Relaxed structures from a DFT study of an N dangling bond (backed by two Si and one Ga) near the interface of Si3N4 on the polar faces of GaN

They can include metastable forms and reference structures, such as a clean host or a free molecule. Learned potentials proposed many of the starting structures, and made any amorphous part.

A reaction's end (Ga75H23N146Si50), relaxed in r2SCAN:
294
Lattice="11.4786 0 0 -0.4415 11.4701 0 -0.2932 -0.2245 23.9293" pbc="T T T"
H 7.252 10.292 0.024
N 10.162 1.233 0.445
N 0.033 6.631 0.549
N 9.184 4.406 0.69
N 1.688 0.432 0.838
N 6.996 1.966 0.794
N 3.84 2.716 0.843
N 0.763 3.569 0.84
N 6.134 4.982 0.769
N 2.17 8.856 0.828
N 10.541 9.635 0.782
N 4.303 11.093 0.784
N 3.061 5.777 0.862
N 8.306 7.355 0.931
N 5.269 8.078 0.893
N 7.421 10.403 1.012
Ga 8.74 2.5 1.253
Ga 9.236 10.972 1.316
Ga 6.533 0.273 1.445
Ga 0.406 1.679 1.358
Ga 5.695 3.171 1.409
Ga 10.951 4.876 1.423
Ga 4.755 6.262 1.416
Ga 1.787 7.029 1.364
Ga 10.137 7.84 1.351
Ga 0.845 10.182 1.383
Ga 3.374 0.902 1.455
Ga 2.585 4.088 1.466
Ga 7.848 5.561 1.465
Ga 3.92 9.337 1.489
Ga 7.002 8.614 1.561
N 0.36 1.739 3.335
N 8.801 2.503 3.269
N 10.971 4.83 3.342
N 1.696 7.086 3.349
N 10.11 7.844 3.312
N 9.226 10.936 3.295
N 6.54 0.195 3.398
N 3.479 0.945 3.403
N 5.661 3.259 3.367
N 2.574 4.001 3.406
N 7.88 5.547 3.384
N 4.82 6.314 3.384
N 3.915 9.36 3.407
N 0.82 10.12 3.357
N 7.008 8.61 3.464
Ga 1.686 0.447 3.983
Ga 10.096 1.234 3.99
Ga 7.018 1.994 3.959
Ga 3.907 2.733 4.022
Ga 0.807 3.507 3.997
Ga 9.216 4.265 3.986
Ga 6.108 5.028 4.022
Ga 3.029 5.805 3.983
Ga -0.047 6.599 4.018
Ga 8.357 7.332 4.02
Ga 2.128 8.857 4.016
Ga 10.535 9.644 3.973
Ga 7.463 10.425 4.005
Ga 4.351 11.153 4.048
Ga 5.235 8.08 4.057
N 7.016 1.983 5.93
N 9.223 4.27 5.937
N 3.03 5.801 5.945
N 10.532 9.641 5.931
N 1.695 0.45 5.954
N 10.098 1.219 5.953
N 3.912 2.74 5.969
N 0.816 3.505 5.952
N 6.124 5.029 5.963
N -0.059 6.576 5.964
N 8.351 7.338 5.961
N 5.235 8.09 5.991
N 2.139 8.866 5.962
N 7.464 10.409 5.957
N 4.354 11.15 5.989
Ga 6.569 0.202 6.594
Ga 3.46 0.961 6.603
Ga 0.386 1.725 6.617
Ga 8.771 2.488 6.589
Ga 5.682 3.24 6.589
Ga 2.586 4.018 6.594
Ga 10.988 4.782 6.596
Ga 7.893 5.547 6.57
Ga 4.792 6.294 6.6
Ga 1.72 7.078 6.594
Ga 10.111 7.872 6.604
Ga 7.012 8.62 6.577
Ga 3.901 9.364 6.607
Ga 0.816 10.139 6.606
Ga 9.224 10.907 6.61
N 8.768 2.493 8.543
N 5.679 3.233 8.539
N 2.592 4.011 8.548
N 11.004 4.778 8.549
N 7.893 5.558 8.509
N 4.798 6.281 8.547
N 1.725 7.076 8.535
N 7.006 8.622 8.521
N 3.9 9.347 8.546
N 6.56 0.186 8.553
N 3.471 0.961 8.55
N 0.398 1.714 8.588
N 10.119 7.895 8.554
N 0.825 10.126 8.568
N 9.225 10.906 8.572
Ga 9.218 4.293 9.142
Ga -0.045 6.589 9.145
Ga 8.343 7.349 9.124
Ga 5.242 8.075 9.139
Ga 1.734 0.42 9.23
Ga 10.095 1.226 9.203
Ga 6.999 1.971 9.182
Ga 3.909 2.742 9.207
Ga 0.854 3.497 9.237
Ga 6.138 5.01 9.16
Ga 3.022 5.79 9.2
Ga 2.142 8.847 9.219
Ga 7.454 10.393 9.189
Ga 4.332 11.131 9.166
Ga 10.558 9.674 9.279
N 8.352 7.376 11.04
N 6.988 1.95 11.147
N 9.21 4.332 11.074
N 6.152 4.977 11.113
N 3.014 5.79 11.147
N -0.053 6.619 11.067
N 5.254 8.038 11.075
N 4.298 11.077 11.101
N 1.778 0.373 11.175
N 10.063 1.25 11.152
N 3.909 2.744 11.161
N 0.862 3.487 11.223
N 2.153 8.813 11.177
N 7.44 10.392 11.159
N 10.565 9.741 11.311
Ga 6.482 0.147 11.718
Ga 8.745 2.562 11.705
Ga 10.984 4.845 11.665
Ga 7.878 5.625 11.722
Ga 4.805 6.245 11.706
Ga 10.1 7.896 11.733
Ga 7.002 8.587 11.703
Ga 3.936 9.272 11.743
Ga 3.505 0.945 11.837
Ga 0.406 1.598 11.816
Ga 5.67 3.209 11.774
Ga 1.683 7.037 11.823
Ga 2.618 4.034 11.919
Ga 9.136 10.998 11.871
Ga 0.942 10.097 11.999
H -0.218 3.069 13.049
H 10.571 2.857 13.204
H 0.389 1.049 13.299
H 3.715 1.096 13.422
N 6.088 0.004 13.55
N 8.757 2.985 13.587
N 10.763 5.225 13.613
N 8.058 5.816 13.644
N 5.016 6.104 13.603
N 9.99 7.851 13.633
N 6.973 8.311 13.599
N 1.391 7.13 13.745
N 4.052 8.68 13.743
N 2.951 4.277 13.802
N 8.994 0.015 13.945
N 5.566 3.124 13.865
H -0.041 4.581 14.05
N 1.56 9.82 13.959
H 6.548 3.354 14.068
Si 9.095 4.603 14.111
H 4.255 9.62 14.119
Si 8.394 7.454 14.153
Si 5.49 7.615 14.197
Si -0.233 6.859 14.273
Si 4.56 4.648 14.356
Si 2.375 8.341 14.483
H 9.302 10.998 14.489
Si 5.574 1.322 14.589
H 0.534 2.574 14.59
Si 6.935 11.162 14.627
Si 8.769 1.724 14.741
N 0.574 3.385 15.199
Si 0.877 10.604 15.247
N 7.212 1.352 15.324
Si 2.189 3.918 15.28
N 1.503 0.809 15.526
N 10.653 10.645 15.682
N 9.198 4.345 15.773
N 4.631 0.446 15.911
N 10.085 1.852 15.882
N 3.368 2.732 15.854
N 5.685 7.644 15.911
N 8.464 7.873 15.864
N 6.57 10.165 15.937
N -0.391 6.805 16.025
N 4.706 4.828 16.09
Si 10.61 3.468 16.186
N 2.798 8.048 16.173
Si -0.127 0.804 16.283
Si 3.005 1.174 16.293
H 9.066 5.138 16.389
N 1.955 5.27 16.403
Si 7.027 8.584 16.453
Si 9.798 7.595 16.908
Si 4.367 7.928 16.906
N 1.277 10.03 16.895
Si 5.258 10.861 16.928
Si 4.535 3.337 16.987
H 6.409 2.045 17.067
Si 3.45 5.394 17.21
Si 0.5 5.765 17.16
Si -0.372 10.202 17.303
N 4.239 9.575 17.543
N 11.068 4.22 17.624
Si 2.5 9.171 17.605
N 5.688 2.353 17.727
H 6.805 6.045 17.847
N 2.583 1.353 17.941
N -0.163 0.323 18.004
N 10.296 8.922 17.952
N 9.39 6.441 18.096
N 4.063 6.698 18.108
N 6.848 0.116 18.18
N 3.492 4.001 18.203
N 7.08 8.763 18.163
H 2.029 0.617 18.351
N 0.601 6.753 18.598
H 8.723 2.148 18.684
Si 7.921 5.993 18.804
Si 2.665 2.734 18.945
Si 7.366 10.358 18.888
N 9.638 2.211 19.124
Si 10.058 3.891 19.061
Si 5.911 1.271 19.158
N 8.351 4.428 19.344
N 2.101 8.853 19.342
Si 10.353 0.688 19.426
Si 10.562 6.516 19.38
N 8.971 10.674 19.514
Si 6.497 8.124 19.73
Si 10.105 9.3 19.656
Si 4.273 6.277 19.833
N 4.972 -0.064 19.959
N 1.288 3.03 19.97
Si 1.602 7.271 19.951
N 3.802 2.305 20.134
N 10.923 4.982 20.085
N 5.424 4.902 20.174
N 2.561 5.862 20.278
N 7.494 6.86 20.258
N 9.895 7.773 20.327
N 4.889 7.922 20.283
N 6.634 9.754 20.325
N 6.396 2.474 20.374
Si 7.112 4.038 20.444
N 2.137 0.321 20.516
Si 1.119 4.656 20.619
N -0.033 9.892 20.608
Si 1.713 10.066 20.591
Si 3.77 0.742 20.803
Si 4.892 3.368 20.763
Si 4.775 9.737 20.811
N 10.984 0.937 21.14
Si 1.125 1.6 21.06
H -0.392 10.706 21.123
Si 8.691 7.374 21.48
H 0.161 8.235 21.532
N 0.702 7.371 21.571
N 3.133 9.877 21.684
Si 7.256 10.098 21.924
N 8.358 0.289 22.152
N 7.363 4.301 22.181
N 0.772 4.832 22.328
N 8.202 8.75 22.328
N 4.517 3.638 22.422
N 9.544 6.029 22.372
N 5.526 10.148 22.411
H 7.559 0.828 22.509
N 4.075 0.94 22.479
Si 9.8 1.261 22.505
N 1.673 2.303 22.542
N 10.12 3.036 22.525
H 5.496 6.121 22.571
Si -0.165 6.24 22.657
Si 8.968 4.397 22.843
Si 0.379 3.354 23.048
Si 5.787 4.724 22.95
Si 4.048 10.828 22.965
Si 3.427 2.407 23.051
H 1.935 8.628 23.735
H 10.175 9.393 23.69
H 7.958 7.281 23.849
H 5.016 7.907 23.802

A reaction's end (Ga75H23N146Si50), relaxed in r2SCAN:
294
Lattice="11.4786 0 0 -0.4415 11.4701 0 -0.2932 -0.2245 23.9293" pbc="T T T"
H 7.247 10.317 0.022
N 10.17 1.238 0.448
N 0.043 6.639 0.552
N 9.194 4.414 0.681
N 1.698 0.439 0.843
N 7.005 1.974 0.799
N 3.856 2.723 0.844
N 0.771 3.573 0.849
N 6.148 4.988 0.759
N 2.179 8.864 0.829
N 10.549 9.644 0.782
N 4.32 11.095 0.787
N 3.069 5.782 0.865
N 8.315 7.364 0.923
N 5.275 8.084 0.889
N 7.428 10.412 1.01
Ga 8.749 2.509 1.249
Ga 10.143 7.849 1.346
Ga 9.242 10.979 1.316
Ga 0.414 1.685 1.361
Ga 5.706 3.181 1.408
Ga 10.958 4.884 1.42
Ga 4.766 6.266 1.407
Ga 1.796 7.036 1.363
Ga 0.852 10.188 1.383
Ga 6.543 0.283 1.451
Ga 3.387 0.908 1.451
Ga 2.596 4.091 1.465
Ga 7.858 5.57 1.456
Ga 3.929 9.343 1.491
Ga 7.008 8.622 1.553
N 0.363 1.748 3.337
N 8.804 2.513 3.268
N 10.973 4.84 3.34
N 1.702 7.097 3.348
N 10.113 7.855 3.309
N 9.228 10.945 3.296
N 6.543 0.205 3.402
N 3.483 0.954 3.402
N 5.665 3.269 3.368
N 2.579 4.009 3.407
N 7.883 5.557 3.377
N 4.825 6.323 3.379
N 3.919 9.37 3.41
N 0.823 10.129 3.358
N 7.01 8.62 3.458
Ga 1.69 0.457 3.981
Ga 10.098 1.245 3.988
Ga 7.021 2.004 3.959
Ga 3.912 2.741 4.023
Ga 0.811 3.518 3.993
Ga 9.216 4.275 3.98
Ga 6.111 5.038 4.019
Ga 3.035 5.815 3.976
Ga -0.044 6.611 4.009
Ga 8.358 7.342 4.013
Ga 2.13 8.868 4.016
Ga 10.538 9.654 3.972
Ga 7.463 10.433 4.004
Ga 5.238 8.088 4.053
Ga 4.353 11.163 4.051
N 7.013 1.994 5.932
N 0.814 3.52 5.95
N 9.216 4.281 5.931
N 3.031 5.814 5.94
N 10.532 9.655 5.932
N 1.693 0.465 5.955
N 10.095 1.232 5.952
N 3.91 2.749 5.973
N 6.119 5.039 5.962
N -0.06 6.591 5.953
N 8.345 7.349 5.954
N 5.234 8.1 5.988
N 2.137 8.881 5.965
N 7.457 10.419 5.956
N 4.349 11.165 5.995
Ga 6.565 0.215 6.596
Ga 3.453 0.972 6.611
Ga 0.383 1.74 6.612
Ga 8.767 2.5 6.586
Ga 5.68 3.25 6.593
Ga 2.586 4.033 6.587
Ga 10.98 4.8 6.58
Ga 7.887 5.56 6.564
Ga 4.789 6.306 6.602
Ga 1.718 7.089 6.585
Ga 10.106 7.881 6.591
Ga 7.008 8.63 6.576
Ga 3.903 9.376 6.604
Ga 0.815 10.157 6.609
Ga 9.218 10.92 6.603
N 8.76 2.504 8.542
N 5.671 3.242 8.546
N 2.589 4.03 8.543
N 10.986 4.807 8.529
N 7.88 5.571 8.503
N 1.721 7.089 8.526
N 10.108 7.903 8.537
N 6.998 8.632 8.521
N 3.901 9.361 8.543
N 6.549 0.2 8.56
N 3.45 0.974 8.566
N 0.388 1.741 8.586
N 4.791 6.295 8.551
N 0.821 10.154 8.58
N 9.211 10.92 8.565
Ga 9.206 4.309 9.13
Ga -0.05 6.611 9.136
Ga 8.335 7.359 9.121
Ga 5.237 8.088 9.148
Ga 10.088 1.236 9.191
Ga 6.994 1.982 9.193
Ga 3.898 2.757 9.208
Ga 0.837 3.542 9.203
Ga 6.13 5.023 9.163
Ga 3.016 5.807 9.204
Ga 2.143 8.859 9.202
Ga 7.442 10.402 9.188
Ga 4.319 11.145 9.168
Ga 1.709 0.454 9.255
Ga 10.541 9.677 9.253
N 8.342 7.381 11.037
N 10.071 1.255 11.146
N 9.199 4.346 11.057
N 6.141 4.986 11.116
N -0.052 6.65 11.058
N 5.244 8.05 11.088
N 4.271 11.095 11.105
N 1.711 0.446 11.244
N 6.993 1.957 11.165
N 3.891 2.759 11.166
N 0.834 3.575 11.175
N 3.005 5.805 11.156
N 2.159 8.827 11.151
N 7.426 10.398 11.161
N 10.543 9.732 11.258
Ga 10.962 4.886 11.646
Ga 6.467 0.153 11.728
Ga 8.769 2.573 11.71
Ga 7.87 5.63 11.722
Ga 4.795 6.251 11.717
Ga 10.091 7.901 11.724
Ga 6.996 8.588 11.716
Ga 3.49 0.966 11.835
Ga 0.368 1.772 11.774
Ga 5.664 3.215 11.781
Ga 1.682 7.064 11.836
Ga 3.928 9.285 11.767
Ga 9.137 10.998 11.842
Ga 2.592 4.053 11.92
Ga 0.917 10.094 11.919
H 0.295 1.884 13.315
H -0.41 11.27 13.413
N 6.025 -0.06 13.548
H 3.771 1.113 13.454
N 8.909 2.962 13.569
N 10.792 5.218 13.584
N 8.091 5.799 13.635
N 4.975 6.079 13.621
N 10.008 7.852 13.63
N 6.968 8.27 13.606
N 5.523 3.102 13.839
N 2.909 4.196 13.814
N 1.415 7.156 13.763
N 4.041 8.686 13.767
N 8.945 0.005 13.938
N 1.535 9.826 13.904
H -0.004 4.583 14.02
H 6.487 3.32 14.111
Si 9.143 4.587 14.092
H 4.284 9.623 14.133
Si 8.41 7.439 14.161
Si 5.476 7.59 14.209
Si 4.518 4.599 14.337
Si -0.206 6.855 14.269
H 0.284 2.839 14.361
Si 2.357 8.405 14.524
H 9.2 10.942 14.479
Si 5.447 1.261 14.575
Si 0.38 10.79 14.576
Si 6.885 11.161 14.62
H 1.43 1.566 14.725
Si 8.728 1.723 14.719
N 0.492 3.422 15.181
N 7.148 1.359 15.261
Si 2.161 3.825 15.308
N 1.343 0.819 15.396
N 9.181 4.355 15.761
N 10.662 10.562 15.791
N 4.603 0.324 15.946
N 9.986 1.836 15.932
N 3.244 2.503 15.871
N 5.684 7.619 15.92
N 8.504 7.881 15.869
N 6.594 10.146 15.933
N -0.356 6.793 16.016
N 4.643 4.674 16.062
Si 10.565 3.46 16.204
N 2.762 8.147 16.225
Si 11.168 0.744 16.368
Si 2.885 0.853 16.432
N 1.967 5.218 16.4
H 9.051 5.164 16.356
Si 7.047 8.563 16.451
Si 9.88 7.648 16.904
Si 4.357 7.903 16.921
Si 5.298 10.818 16.947
H 6.362 1.995 17.042
Si 4.424 3.177 16.954
N 1.627 10.494 17.106
Si 3.469 5.325 17.204
Si 0.52 5.737 17.156
Si -0.046 10.249 17.337
N 11.061 4.199 17.633
N 4.354 9.514 17.623
N 5.637 2.273 17.709
Si 2.605 9.29 17.666
H 6.848 6.06 17.832
N 10.572 8.934 17.943
N -0.149 0.337 18.028
N 2.476 1.379 18.003
N 9.435 6.492 18.087
N 4.08 6.641 18.085
N 6.897 0.098 18.182
N 3.482 3.951 18.194
N 7.142 8.746 18.161
H 2.105 0.634 18.568
N 0.653 6.701 18.603
H 8.726 2.138 18.734
Si 7.969 6.013 18.784
Si 7.415 10.337 18.887
Si 2.635 2.748 18.98
Si 5.939 1.245 19.142
Si 10.073 3.88 19.08
N 9.645 2.198 19.162
N 8.372 4.435 19.317
Si 10.601 6.518 19.376
N 2.139 8.838 19.363
Si 10.369 0.677 19.457
N 9.023 10.64 19.499
Si 10.197 9.299 19.621
Si 6.527 8.113 19.722
Si 4.296 6.26 19.821
Si 1.644 7.252 19.946
N 4.987 -0.067 19.955
N 1.27 3.031 20.009
N 10.929 4.984 20.098
N 3.784 2.31 20.159
N 5.445 4.893 20.158
N 6.409 2.472 20.341
N 2.596 5.843 20.295
N 7.531 6.856 20.251
N 9.93 7.786 20.307
N 4.918 7.905 20.267
N 6.661 9.744 20.321
Si 7.123 4.046 20.416
N 2.162 0.31 20.558
Si 1.125 4.659 20.639
N 0.013 9.886 20.628
Si 1.752 10.052 20.614
Si 4.907 3.36 20.748
Si 3.796 0.747 20.814
Si 4.806 9.728 20.809
Si 1.142 1.59 21.091
N 11.004 0.92 21.164
H -0.359 10.68 21.161
Si 8.727 7.384 21.465
H 0.192 8.225 21.519
N 0.727 7.358 21.567
N 3.171 9.864 21.697
Si 7.287 10.092 21.919
N 8.38 0.29 22.138
N 7.384 4.298 22.16
N 0.786 4.834 22.346
N 8.236 8.751 22.327
N 4.545 3.634 22.413
N 9.565 6.037 22.367
N 5.559 10.145 22.409
H 7.57 0.833 22.461
N 4.11 0.939 22.488
Si 9.816 1.261 22.512
N 10.139 3.036 22.526
N 1.694 2.302 22.564
H 5.519 6.12 22.556
Si -0.148 6.244 22.66
Si 8.986 4.402 22.831
Si 5.81 4.723 22.937
Si 4.081 10.825 22.967
Si 3.453 2.409 23.051
Si 0.396 3.355 23.058
H 1.947 8.637 23.736
H 10.18 9.401 23.69
H 7.97 7.294 23.84
H 5.019 7.916 23.798

A reaction's end (Ga75H23N146Si50), relaxed in r2SCAN:
294
Lattice="11.4786 0 0 -0.4415 11.4701 0 -0.2932 -0.2245 23.9293" pbc="T T T"
H 7.233 10.304 0.022
N 10.16 1.233 0.443
N 0.034 6.631 0.543
N 9.184 4.407 0.686
N 1.685 0.434 0.838
N 6.992 1.967 0.795
N 3.838 2.716 0.84
N 0.762 3.568 0.836
N 6.133 4.983 0.766
N 2.166 8.858 0.828
N 10.538 9.637 0.779
N 4.302 11.092 0.784
N 3.057 5.778 0.862
N 8.303 7.357 0.924
N 5.263 8.08 0.891
N 7.415 10.405 1.009
Ga 8.737 2.501 1.249
Ga 10.134 7.841 1.345
Ga 9.231 10.973 1.312
Ga 6.528 0.276 1.448
Ga 0.402 1.681 1.357
Ga 5.692 3.173 1.407
Ga 10.951 4.876 1.419
Ga 4.751 6.263 1.413
Ga 1.784 7.031 1.364
Ga 0.84 10.184 1.382
Ga 3.371 0.903 1.453
Ga 2.583 4.088 1.464
Ga 7.846 5.562 1.459
Ga 3.916 9.339 1.491
Ga 6.997 8.615 1.556
N 0.353 1.742 3.333
N 8.793 2.506 3.266
N 10.965 4.833 3.338
N 1.69 7.09 3.349
N 10.103 7.847 3.307
N 9.217 10.938 3.292
N 6.531 0.197 3.399
N 3.471 0.948 3.402
N 5.652 3.261 3.367
N 2.568 4.003 3.406
N 7.873 5.551 3.379
N 4.812 6.317 3.382
N 3.907 9.364 3.409
N 0.812 10.123 3.356
N 6.999 8.613 3.46
Ga 1.679 0.45 3.982
Ga 10.088 1.237 3.986
Ga 7.01 1.997 3.957
Ga 3.898 2.735 4.025
Ga 0.8 3.51 3.995
Ga 9.208 4.268 3.98
Ga 6.099 5.03 4.017
Ga 3.021 5.807 3.982
Ga -0.055 6.603 4.014
Ga 8.349 7.336 4.015
Ga 2.118 8.862 4.019
Ga 10.527 9.647 3.971
Ga 7.453 10.428 4.003
Ga 5.226 8.083 4.055
Ga 4.341 11.157 4.052
N 10.087 1.222 5.949
N 7.003 1.986 5.927
N 9.209 4.274 5.93
N 3.017 5.805 5.946
N 10.523 9.646 5.931
N 1.684 0.455 5.953
N 3.898 2.742 5.975
N 0.804 3.51 5.951
N 6.11 5.032 5.958
N -0.071 6.583 5.961
N 8.338 7.344 5.955
N 5.223 8.094 5.988
N 2.126 8.874 5.967
N 7.449 10.413 5.955
N 4.339 11.158 5.995
Ga 6.555 0.208 6.595
Ga 3.442 0.963 6.615
Ga 0.374 1.728 6.615
Ga 8.759 2.491 6.581
Ga 5.67 3.243 6.588
Ga 2.573 4.023 6.597
Ga 10.974 4.788 6.588
Ga 7.878 5.553 6.561
Ga 4.779 6.299 6.598
Ga 1.707 7.084 6.594
Ga 10.098 7.878 6.599
Ga 6.999 8.624 6.575
Ga 3.89 9.37 6.609
Ga 0.803 10.15 6.614
Ga 9.211 10.911 6.606
N 8.753 2.495 8.533
N 5.665 3.236 8.538
N 10.982 4.789 8.539
N 7.871 5.566 8.498
N 4.783 6.287 8.543
N 1.71 7.086 8.537
N 10.101 7.904 8.549
N 6.99 8.627 8.519
N 3.887 9.355 8.548
N 6.542 0.193 8.556
N 3.441 0.962 8.569
N 0.38 1.719 8.582
N 2.573 4.016 8.555
N 0.81 10.147 8.585
N 9.208 10.908 8.567
Ga 9.194 4.299 9.123
Ga -0.064 6.598 9.138
Ga 8.326 7.353 9.12
Ga 5.228 8.08 9.14
Ga 10.08 1.226 9.192
Ga 6.989 1.976 9.185
Ga 3.896 2.744 9.204
Ga 0.824 3.505 9.228
Ga 6.12 5.016 9.156
Ga 3.009 5.798 9.2
Ga 2.128 8.861 9.214
Ga 7.438 10.397 9.186
Ga 4.314 11.139 9.174
Ga 1.701 0.441 9.274
Ga 10.54 9.68 9.28
N 9.172 4.338 11.047
N 8.331 7.377 11.037
N 10.052 1.242 11.134
N 6.13 4.981 11.109
N 3.005 5.804 11.145
N -0.078 6.634 11.059
N 5.239 8.045 11.077
N 4.277 11.089 11.111
N 6.991 1.955 11.152
N 3.909 2.737 11.156
N 0.816 3.503 11.205
N 2.139 8.844 11.172
N 7.424 10.394 11.155
N 1.714 0.427 11.254
N 10.549 9.745 11.313
Ga 10.927 4.858 11.645
Ga 6.472 0.154 11.718
Ga 8.765 2.563 11.703
Ga 7.853 5.626 11.72
Ga 4.79 6.25 11.713
Ga 10.077 7.902 11.728
Ga 6.988 8.591 11.703
Ga 3.927 9.282 11.747
Ga 0.346 1.706 11.839
Ga 5.671 3.21 11.774
Ga 1.661 7.071 11.798
Ga 3.486 0.955 11.863
Ga 2.633 4.024 11.901
Ga 9.121 10.999 11.866
Ga 0.924 10.114 12.005
H 1.132 5.04 12.73
H 1.585 5.358 13.229
H 3.745 1.114 13.439
H 0.207 1.523 13.38
N 6.111 -0.003 13.554
N 8.91 2.962 13.559
N 10.696 5.23 13.599
N 8.022 5.79 13.645
N 5.011 6.108 13.612
N 9.961 7.848 13.628
N 6.966 8.308 13.598
N 1.361 7.202 13.75
N 4.05 8.69 13.744
N 3.054 4.201 13.809
N 9.031 -0.007 13.932
N 5.627 3.12 13.87
H -0.119 4.559 14.018
N 1.582 9.86 13.955
H 6.613 3.334 14.063
Si 9.09 4.588 14.101
H 4.266 9.631 14.114
Si 8.372 7.432 14.151
Si 5.484 7.62 14.199
Si -0.261 6.868 14.269
H 0.455 2.687 14.423
Si 4.625 4.632 14.373
Si 2.376 8.375 14.491
H 9.334 10.97 14.478
Si 5.617 1.323 14.592
Si 6.968 11.16 14.623
Si 8.837 1.713 14.714
N 0.566 3.435 15.114
N 7.268 1.356 15.299
Si 2.212 3.887 15.261
Si 0.897 10.622 15.252
N 1.522 0.826 15.518
N 10.673 10.654 15.677
N 9.188 4.326 15.765
N 4.664 0.448 15.913
N 10.115 1.85 15.893
N 3.386 2.725 15.875
N 5.686 7.649 15.91
N 8.461 7.853 15.862
N 6.595 10.166 15.937
N -0.39 6.796 16.017
N 4.749 4.817 16.106
Si 10.626 3.475 16.153
N 2.801 8.056 16.174
Si -0.1 0.813 16.289
Si 3.029 1.166 16.297
H 9.043 5.113 16.384
N 1.978 5.256 16.379
Si 7.034 8.58 16.452
Si 9.801 7.583 16.902
Si 4.371 7.929 16.907
N 1.292 10.04 16.895
Si 5.279 10.858 16.929
Si 4.557 3.33 17
H 6.438 2.05 17.08
Si 0.52 5.755 17.141
Si 3.468 5.384 17.201
Si -0.363 10.199 17.296
N 4.251 9.576 17.543
N 11.091 4.21 17.599
Si 2.511 9.176 17.607
N 5.71 2.348 17.736
H 6.813 6.042 17.844
N 2.601 1.338 17.944
N 10.306 8.916 17.94
N -0.146 0.315 18.006
N 9.399 6.43 18.09
N 4.067 6.694 18.102
N 6.864 0.11 18.183
N 3.504 3.997 18.205
N 7.089 8.757 18.163
H 2.052 0.601 18.359
H 8.751 2.137 18.643
N 0.615 6.745 18.582
Si 7.93 5.985 18.8
Si 2.677 2.725 18.942
Si 7.378 10.35 18.889
Si 10.071 3.883 19.041
N 9.65 2.203 19.114
Si 5.927 1.263 19.164
N 8.361 4.419 19.336
N 2.109 8.85 19.339
Si 10.364 0.682 19.422
Si 10.575 6.507 19.368
N 8.984 10.666 19.51
Si 10.117 9.292 19.647
Si 6.505 8.116 19.728
Si 4.28 6.269 19.827
Si 1.611 7.264 19.941
N 4.984 -0.07 19.961
N 1.299 3.021 19.965
N 3.814 2.298 20.132
N 10.936 4.972 20.069
N 5.434 4.895 20.169
N 2.569 5.855 20.274
N 7.504 6.854 20.255
N 9.906 7.765 20.316
N 4.897 7.915 20.279
N 6.644 9.745 20.326
N 6.407 2.466 20.38
Si 7.123 4.031 20.44
N 2.146 0.314 20.517
Si 1.129 4.648 20.613
N -0.024 9.885 20.605
Si 1.721 10.06 20.591
Si 3.78 0.737 20.802
Si 4.902 3.363 20.762
Si 4.785 9.73 20.811
N 10.99 0.934 21.137
Si 1.133 1.594 21.057
H -0.386 10.699 21.119
Si 8.703 7.368 21.472
H 0.168 8.228 21.521
N 0.71 7.364 21.562
N 3.142 9.871 21.683
Si 7.266 10.09 21.923
N 8.366 0.282 22.148
N 7.368 4.301 22.177
N 0.777 4.827 22.321
N 8.215 8.743 22.323
N 4.521 3.635 22.419
N 9.553 6.023 22.363
N 5.534 10.141 22.412
H 7.564 0.822 22.498
N 4.081 0.936 22.479
Si 9.805 1.258 22.501
N 1.678 2.299 22.54
N 10.123 3.033 22.521
H 5.499 6.12 22.565
Si -0.158 6.235 22.65
Si 8.973 4.395 22.839
Si 5.79 4.723 22.946
Si 3.431 2.404 23.049
Si 0.383 3.351 23.044
Si 4.054 10.824 22.964
H 1.932 8.631 23.735
H 10.171 9.395 23.688
H 7.956 7.286 23.843
H 5.008 7.91 23.801
